Relaxed structures from a DFT study of V3B4 (Immm)

They can include metastable forms and reference structures, such as a clean host or a free molecule. Learned potentials proposed many of the starting structures, and made any amorphous part.

A crystal (4 B and 3 V atoms), relaxed in rev-vdW-DF2:
7
Lattice="-2.9693 0 0 0 3.0306 0 1.4847 -1.5153 -6.5852" pbc="T T T"
B -1.485 0 -5.722
B 0 0 -4.786
V -1.485 1.515 -4.113
V 0 0 -2.472
B -1.485 1.515 -1.799
B 0 1.515 -0.864
V -1.485 0 0
